Relaxed surfaces of Ta3Er2Ir15 (P4/mmm)

Miller indices refer to the conventional cell with roughly a = 3.9 Å, c = 19.6 Å. A slab's termination, or an adsorbate's site, needn't be the most stable one. Unless it was free, the lattice is the bulk crystal's, which may come from another functional.

A (115) slab (10 Er, 75 Ir and 15 Ta atoms), relaxed in r2SCAN:
100
Lattice="5.5714 0 0 2.7857 24.1377 0 0 0 24.5395" pbc="T T F"
Er 5.571 22.556 7.427
Er 5.571 12.851 7.459
Ir 1.387 0.954 7.827
Ir 4.184 0.954 7.827
Ir 1.365 5.637 7.843
Ir 4.206 5.637 7.843
Ta 2.786 8.025 7.848
Ir 5.571 7.97 7.797
Ir 1.442 10.334 7.759
Ir 4.129 10.334 7.759
Ir 2.786 12.898 7.803
Ir 4.158 15.386 7.823
Ir 6.985 15.386 7.823
Ir 5.571 17.66 7.794
Ir 4.134 20.037 7.751
Ir 7.008 20.037 7.751
Ir 2.786 22.587 7.794
Ir 2.786 3.234 7.857
Ta 5.571 3.26 7.881
Ta 2.786 17.737 7.851
Ir 5.571 11.32 9.928
Ir 4.169 18.436 9.948
Ir 6.973 18.436 9.948
Ir 5.571 21.014 9.909
Ta 2.786 1.624 9.97
Ir 5.571 1.667 10.033
Ir 1.378 4.026 10.037
Ir 4.193 4.026 10.037
Ir 2.786 6.408 10.007
Ta 5.571 6.445 9.994
Ir 1.405 8.742 9.95
Ir 4.167 8.742 9.95
Er 2.786 11.256 10.022
Ir 4.205 13.743 10.02
Ir 6.937 13.743 10.02
Ir 2.786 16.103 10.007
Ta 5.571 16.102 9.986
Er 2.786 20.94 10.013
Ir 4.205 23.432 10.004
Ir 6.938 23.432 10.004
Ir 1.387 7.14 12.23
Ir 4.184 7.14 12.23
Ir 4.183 16.827 12.224
Ir 6.96 16.827 12.224
Ta 2.786 24.128 12.2
Ir 2.786 0.051 12.253
Ir 1.393 2.424 12.27
Ir 4.179 2.424 12.27
Ir 5.571 4.797 12.286
Ta 2.786 4.858 12.339
Ir 2.786 9.651 12.275
Er 5.571 9.651 12.274
Ir 4.183 12.159 12.315
Ir 6.96 12.159 12.315
Ta 2.786 14.493 12.27
Ir 5.571 14.493 12.27
Ir 2.786 19.335 12.264
Er 5.571 19.335 12.265
Ir 4.184 21.846 12.309
Ir 6.959 21.846 12.309
Ir 1.408 0.822 14.503
Ir 4.164 0.822 14.503
Ir 2.786 3.181 14.506
Ir 1.367 5.554 14.536
Ir 4.205 5.554 14.536
Er 2.786 8.046 14.526
Ir 2.786 12.883 14.533
Ir 4.205 15.243 14.52
Ir 6.937 15.243 14.52
Er 2.786 17.73 14.518
Ta 5.571 22.541 14.545
Ir 2.786 22.578 14.533
Ta 5.571 3.225 14.57
Ir 5.571 7.972 14.631
Ir 1.402 10.55 14.592
Ir 4.169 10.55 14.592
Ta 5.571 12.884 14.553
Ir 5.571 17.665 14.612
Ir 4.167 20.244 14.589
Ir 6.976 20.244 14.589
Ta 2.786 1.589 16.658
Ir 5.571 1.614 16.683
Ir 1.399 3.895 16.712
Ir 4.173 3.895 16.712
Ir 2.786 6.399 16.745
Ta 2.786 11.249 16.688
Ir 5.571 11.326 16.746
Ir 4.158 13.6 16.716
Ir 6.985 13.6 16.716
Ir 2.786 16.088 16.737
Ta 2.786 20.961 16.691
Ir 5.571 21.016 16.742
Ir 4.206 23.348 16.697
Ir 6.937 23.348 16.697
Ir 1.437 8.949 16.789
Ir 4.134 8.949 16.789
Ir 4.129 18.652 16.78
Ir 7.013 18.652 16.78
Er 5.571 6.43 17.112
Er 5.571 16.135 17.081

A (001) slab (2 Er, 15 Ir and 3 Ta atoms), relaxed in r2SCAN with the first 8 atoms held:
20
Lattice="3.9396 0 0 0 3.9396 0 0 0 32.9037" pbc="T T F"
Ir 1.97 0 13.484
Ir 0 1.97 13.484
Er 0 0 15.561
Ir 1.97 1.97 15.564
Ir 1.97 0 17.654
Ir 0 1.97 17.654
Ta 0 0 19.486
Ir 1.97 1.97 19.542
Er 0 0 7.397
Ir 1.97 1.97 7.878
Ir 1.97 0 9.708
Ir 0 1.97 9.708
Ta 0 0 11.624
Ir 1.97 1.97 11.601
Ir 1.97 0 21.465
Ir 0 1.97 21.465
Ta 0 0 23.45
Ir 1.97 1.97 23.378
Ir 1.97 0 25.207
Ir 0 1.97 25.207

A (113) slab (8 Er, 60 Ir and 12 Ta atoms), relaxed in r2SCAN:
80
Lattice="5.5714 0 0 2.7857 21.4118 0 0 0 25.9443" pbc="T T F"
Ir 1.401 4.914 7.823
Ir 4.171 4.914 7.823
Er 2.785 2.454 7.859
Ir 5.571 2.543 8.261
Ir 1.348 0.154 8.735
Ir 4.223 0.154 8.736
Ir 2.786 10.7 8.674
Ta 5.572 10.724 8.767
Ir 1.408 8.503 9.198
Ir 4.164 8.503 9.198
Ir 5.571 19.261 9.27
Ta 2.786 19.351 9.306
Ta 2.786 6.176 9.683
Ir 5.571 6.22 9.687
Ir 4.144 17.045 9.71
Ir 6.998 17.046 9.71
Er 5.572 14.514 9.85
Ir 1.419 3.884 10.214
Ir 4.152 3.884 10.213
Ir 2.786 14.553 10.175
Ir 4.169 12.083 10.493
Ir 6.973 12.083 10.493
Ir 2.785 1.52 10.652
Er 5.571 1.459 10.816
Ta 2.786 9.807 11.105
Ir 5.571 9.771 11.121
Ir 4.173 20.441 11.237
Ir 6.97 20.441 11.237
Ir 1.393 7.434 11.724
Ir 4.178 7.434 11.724
Ta 5.571 18.145 11.682
Ir 2.786 18.177 11.744
Ir 2.786 5.129 12.211
Ta 5.571 5.089 12.159
Ir 4.188 15.853 12.179
Ir 6.955 15.853 12.179
Ir 5.571 13.451 12.54
Er 2.786 13.363 12.663
Ir 1.39 2.875 12.803
Ir 4.181 2.875 12.803
Ir 4.181 10.926 13.141
Ir 6.962 10.926 13.141
Er 2.786 0.438 13.281
Ir 5.572 0.35 13.404
Ir 2.786 8.672 13.734
Ta 5.571 8.712 13.785
Ir 4.169 19.36 13.766
Ir 6.974 19.36 13.766
Ir 1.394 6.367 14.221
Ir 4.178 6.367 14.22
Ir 5.571 17.036 14.201
Ta 2.786 17.068 14.263
Ir 4.184 14.771 14.707
Ir 6.959 14.772 14.707
Ta 2.786 3.994 14.84
Ir 5.571 4.03 14.824
Er 5.571 12.342 15.129
Ir 2.786 12.281 15.292
Ir 1.402 1.718 15.451
Ir 4.169 1.718 15.451
Ir 1.419 9.917 15.731
Ir 4.152 9.917 15.731
Ir 5.571 20.66 15.769
Er 2.785 20.699 16.095
Ir 4.213 18.167 16.234
Ir 6.93 18.167 16.234
Ta 2.786 7.625 16.261
Ir 5.571 7.581 16.257
Ta 5.571 15.862 16.638
Ir 1.407 5.298 16.746
Ir 4.164 5.298 16.747
Ir 2.786 15.952 16.674
Ta 5.571 3.077 17.177
Ir 4.223 13.647 17.209
Ir 6.92 13.647 17.209
Ir 2.785 3.101 17.27
Ir 5.572 11.258 17.684
Ir 1.401 8.888 18.121
Ir 4.17 8.887 18.121
Er 2.786 11.347 18.086

A (112) slab (8 Er, 60 Ir and 12 Ta atoms), relaxed in r2SCAN with the first 34 atoms held:
80
Lattice="5.5714 0 0 0 20.4858 0 0 0 28.0723" pbc="T T F"
Ir 1.393 20.403 11.867
Ir 4.179 20.403 11.867
Ta 0 6.072 12.159
Ir 2.786 6.125 12.174
Ir 1.393 12.01 12.39
Ir 4.179 12.01 12.39
Ir 0 18.213 12.696
Ta 2.786 18.213 12.696
Ir 1.393 3.93 13.001
Ir 4.179 3.93 13.001
Ir 2.786 9.815 13.217
Ta 0 9.868 13.232
Ir 1.393 16.023 13.524
Ir 4.179 16.023 13.524
Ir 0 1.54 13.773
Er 2.786 1.537 13.773
Ir 1.393 7.591 14.036
Ir 4.179 7.591 14.036
Er 0 13.645 14.3
Ir 2.786 13.643 14.299
Ir 1.393 19.645 14.548
Ir 4.179 19.645 14.548
Ta 2.786 5.314 14.84
Ir 0 5.368 14.855
Ir 1.393 11.253 15.071
Ir 4.179 11.253 15.071
Ta 0 17.455 15.377
Ir 2.786 17.455 15.377
Ir 1.393 3.172 15.682
Ir 4.179 3.172 15.682
Ir 0 9.057 15.898
Ta 2.786 9.111 15.913
Ir 1.393 15.265 16.205
Ir 4.179 15.265 16.205
Ir 1.405 5.392 7.833
Ir 4.166 5.392 7.833
Er 2.786 2.937 8.186
Ir 0 3.058 8.515
Ir 1.352 0.702 9.275
Ir 4.219 0.702 9.275
Ir 0 6.832 9.609
Ta 2.786 6.756 9.586
Ir 2.786 18.951 10.103
Ta 0 19.052 10.121
Ir 1.42 4.643 10.329
Ir 4.151 4.643 10.329
Ir 0 10.538 10.684
Ta 2.786 10.533 10.771
Ir 1.365 16.833 10.88
Ir 4.207 16.833 10.88
Ir 2.786 2.34 11.028
Er 0 2.283 11.138
Ir 1.396 8.355 11.309
Ir 4.176 8.355 11.309
Er 2.786 14.357 11.471
Ir 0 14.447 11.684
Ir 2.786 0.722 16.383
Er 0 0.833 16.613
Ir 1.387 6.852 16.67
Ir 4.185 6.852 16.67
Er 2.786 12.881 16.942
Ir 0 12.846 17.041
Ir 1.418 18.834 17.195
Ir 4.154 18.834 17.195
Ir 2.786 4.648 17.418
Ta 0 4.688 17.405
Ir 1.364 10.523 17.744
Ir 4.208 10.523 17.744
Ta 2.786 16.614 17.951
Ir 0 16.713 17.97
Ir 2.786 8.32 18.508
Ta 0 8.316 18.586
Ir 1.432 14.471 18.796
Ir 4.14 14.471 18.796
Ir 1.348 6.107 19.198
Ir 4.223 6.107 19.198
Ir 2.786 12.098 19.562
Er 0 12.242 19.886
Ir 1.375 9.797 20.254
Ir 4.196 9.797 20.254
